Relaxed structures: P6/mmm TiB2(10-11) on Fm-3m Al(100)

5 cells of TiB2(10-11) on 8 of Al(100), with [01-1-1] along [01-3]; the film is strained by +2.3% and −1.5% in the plane and +0.1% along its normal. The learned potential PET-MAD placed the film on the substrate, for up to three pairs of terminations. DFT then relaxed up to 6 Å on each side of the interface, with the rest of the substrate held and the rest of the film rigid, and the same atoms of each slab alone.

The interface (48 Al, 60 B and 30 Ti atoms), relaxed in r2SCAN+rVV10:
138
Lattice="2.8127 5.6254 0 -8.4381 5.6254 0 0 0 35.84" pbc="T T F"
Al -1.409 1.403 6.652
Al -4.221 4.216 6.652
Al -1.409 4.216 6.652
Al 1.404 4.216 6.652
Al -7.034 7.028 6.652
Al -4.221 7.028 6.652
Al -1.409 7.028 6.652
Al -4.221 9.841 6.652
Al -2.815 2.811 8.681
Al -0.003 2.811 8.681
Al -5.628 5.624 8.681
Al -2.815 5.624 8.681
Al -0.003 5.624 8.681
Al 2.81 5.624 8.681
Al -5.628 8.436 8.681
Al -2.815 8.436 8.681
Al -1.407 1.406 10.695
Al -4.219 4.219 10.695
Al -1.407 4.219 10.695
Al 1.406 4.219 10.695
Al -7.032 7.032 10.695
Al -4.219 7.032 10.695
Al -1.407 7.032 10.695
Al -4.219 9.844 10.695
Al -0.01 0.009 12.679
Al -2.832 2.824 12.691
Al -0.01 2.823 12.709
Al -5.637 5.626 12.704
Al -2.806 5.615 12.681
Al 0.004 5.607 12.696
Al -5.617 8.429 12.67
Al -2.812 8.438 12.699
Al -1.397 1.437 14.624
Al -4.216 9.855 14.637
Al -1.43 4.202 14.745
Al 1.429 4.181 14.684
Al -4.194 4.254 14.709
Al -7.018 7.048 14.7
Al -4.22 6.989 14.668
Al -1.396 7.001 14.651
Al -0.017 0.126 16.544
Al -2.761 8.487 16.545
Al 0.101 5.557 16.611
Al -2.901 2.673 16.691
Al -5.53 8.306 16.659
Al -2.922 5.773 16.828
Al -0.192 2.864 16.922
Al -5.859 5.449 16.909
B 0.723 4.261 18.495
B -7.684 5.368 18.522
B -4.887 6.539 18.516
B -2.071 7.601 18.481
B -2.057 3.138 18.563
Ti -4.089 4.253 18.84
Ti -1.266 0.899 18.856
Ti -1.264 5.381 18.918
Ti -6.902 7.631 18.883
Ti -4.061 8.778 18.895
B -3.282 6.521 19.117
B -0.473 7.644 19.118
B -6.094 9.886 19.08
B -0.467 3.167 19.175
B -6.094 5.421 19.168
B -0.101 2.12 20.541
B -5.723 4.371 20.534
B -2.92 5.495 20.53
B -0.103 6.619 20.528
B -5.73 8.874 20.52
Ti -2.114 7.759 20.848
Ti -2.12 3.255 20.859
Ti 0.702 4.387 20.855
Ti -7.742 5.508 20.851
Ti -4.926 6.638 20.856
B -1.315 1.026 21.195
B -4.126 4.402 21.195
B -1.317 5.531 21.205
B -6.938 7.782 21.2
B -4.129 8.905 21.199
B -3.756 3.367 22.561
B -0.942 4.493 22.564
B 1.87 5.618 22.562
B -6.566 6.743 22.562
B -3.754 7.869 22.562
Ti -0.144 2.257 22.893
Ti -5.768 4.508 22.891
Ti -2.958 5.633 22.893
Ti -0.142 6.758 22.893
Ti -5.768 9.01 22.893
B -2.155 3.406 23.231
B 0.657 4.531 23.231
B -7.781 5.656 23.231
B -4.968 6.781 23.231
B -2.155 7.906 23.231
B -1.785 2.359 24.586
B 1.028 3.484 24.586
B -4.598 5.734 24.586
B -1.785 6.859 24.586
B -4.598 10.234 24.586
Ti -3.799 3.504 24.926
Ti -0.986 4.629 24.926
Ti 1.826 5.754 24.926
Ti -6.612 6.879 24.926
Ti -3.799 8.004 24.926
B -0.186 2.396 25.247
B -5.811 4.646 25.247
B -2.999 5.771 25.247
B -0.186 6.896 25.247
B -5.811 9.146 25.247
B 0.181 1.359 26.62
B -2.631 4.734 26.62
B 0.181 5.859 26.62
B -5.444 8.109 26.62
B -2.631 9.234 26.62
Ti -1.832 2.502 26.926
Ti 0.98 3.627 26.926
Ti -4.645 5.878 26.926
Ti -1.832 7.003 26.926
Ti -4.645 10.378 26.926
B -3.843 3.643 27.29
B -1.031 4.769 27.29
B 1.782 5.894 27.29
B -6.656 7.019 27.29
B -3.843 8.144 27.29
B -3.478 2.61 28.764
B -0.666 3.735 28.764
B 2.147 4.86 28.764
B -6.291 5.985 28.764
B -3.478 7.11 28.764
Ti 0.123 1.541 28.926
Ti -5.502 3.791 28.926
Ti -2.69 4.916 28.926
Ti 0.123 6.041 28.926
Ti -5.502 8.291 28.926
B -1.852 2.584 29.228
B 0.961 3.709 29.228
B -4.664 5.959 29.228
B -1.852 7.084 29.228
B -4.664 10.459 29.228

The strained slab of P6/mmm TiB2(10-11) alone (60 B and 30 Ti atoms), relaxed in r2SCAN+rVV10:
90
Lattice="2.8127 5.6254 0 -8.4381 5.6254 0 0 0 24" pbc="T T F"
B -2.096 3.193 6.672
B 0.716 4.319 6.672
B -7.722 5.444 6.672
B -4.909 6.569 6.672
B -2.096 7.694 6.672
Ti -4.067 4.208 6.957
Ti -1.254 5.334 6.957
Ti 1.559 6.459 6.957
Ti -6.88 7.584 6.957
Ti -4.067 8.709 6.957
B -0.469 3.161 7.151
B -6.094 5.411 7.151
B -3.281 6.536 7.151
B -0.469 7.661 7.151
B -6.094 9.911 7.151
B -0.093 2.096 8.582
B -5.718 4.346 8.582
B -2.905 5.471 8.582
B -0.093 6.596 8.582
B -5.718 8.846 8.582
Ti -2.1 3.237 8.98
Ti 0.713 4.362 8.98
Ti -7.725 5.487 8.98
Ti -4.913 6.612 8.98
Ti -2.1 7.737 8.98
B -1.306 1.005 9.272
B -4.118 4.38 9.272
B -1.306 5.505 9.272
B -6.931 7.755 9.272
B -4.118 8.881 9.272
B -3.747 3.348 10.652
B -0.934 4.473 10.652
B 1.878 5.598 10.652
B -6.56 6.724 10.652
B -3.747 7.849 10.652
Ti -0.133 2.236 10.978
Ti -5.758 4.487 10.978
Ti -2.946 5.612 10.978
Ti -0.133 6.737 10.978
Ti -5.758 8.987 10.978
B -2.147 3.385 11.322
B 0.666 4.511 11.322
B -7.772 5.636 11.322
B -4.96 6.761 11.322
B -2.147 7.886 11.322
B -1.776 2.338 12.677
B 1.036 3.463 12.677
B -4.589 5.713 12.677
B -1.776 6.838 12.677
B -4.589 10.214 12.677
Ti -3.791 3.483 13.017
Ti -0.978 4.608 13.017
Ti 1.835 5.733 13.017
Ti -6.603 6.858 13.017
Ti -3.791 7.984 13.017
B -0.177 2.375 13.338
B -5.803 4.625 13.338
B -2.99 5.75 13.338
B -0.177 6.875 13.338
B -5.803 9.126 13.338
B 0.19 1.338 14.71
B -2.623 4.713 14.71
B 0.19 5.838 14.71
B -5.436 8.089 14.71
B -2.623 9.214 14.71
Ti -1.824 2.482 15.016
Ti 0.989 3.607 15.016
Ti -4.636 5.857 15.016
Ti -1.824 6.982 15.016
Ti -4.637 10.357 15.016
B -3.835 3.623 15.381
B -1.022 4.748 15.381
B 1.79 5.873 15.381
B -6.648 6.998 15.381
B -3.835 8.123 15.381
B -3.47 2.589 16.855
B -0.657 3.714 16.855
B 2.155 4.839 16.855
B -6.283 5.964 16.855
B -3.47 7.089 16.855
Ti 0.132 1.52 17.017
Ti -5.494 3.771 17.017
Ti -2.681 4.896 17.017
Ti 0.131 6.021 17.017
Ti -5.494 8.271 17.017
B -1.843 2.563 17.319
B 0.969 3.688 17.319
B -4.656 5.938 17.319
B -1.843 7.063 17.319
B -4.656 10.439 17.319
